Relaxed crystal structures

BeSO4 (C2221), relaxed in PBE:
{"group": "C222_1", "cell": {"a": 6.701, "b": 6.657, "c": 6.514}, "sites": [["Be", "4b", 0, 0.1937, 0.25], ["S", "4a", 0.3079, 0, 0], ["O", "8c", 0.1848, 0.0462, 0.1835], ["O", "8c", 0.4374, 0.1748, 0.9507]]}

Li2SO4 (I-42d), relaxed in PBE:
{"group": "I-42d", "cell": {"a": 7.058, "c": 6.163}, "sites": [["S", "4b", 0, 0, 0.5], ["Li", "8d", 0.1667, 0.25, 0.125], ["O", "16e", 0.3263, 0.4873, 0.1389]]}

BeSO4 (Cc), relaxed in PBE:
{"group": "Cc", "cell": {"a": 4.64, "b": 8.303, "c": 7.83, "beta": 89.91}, "sites": [["S", "4a", 0, 0.3357, 0], ["Be", "4a", 0.4992, 0.1627, 0.1259], ["O", "4a", 0.1138, 0.3476, 0.823], ["O", "4a", 0.2423, 0.2961, 0.1164], ["O", "4a", 0.7734, 0.2096, 1.005], ["O", "4a", 0.8713, 0.4912, 0.0564]]}
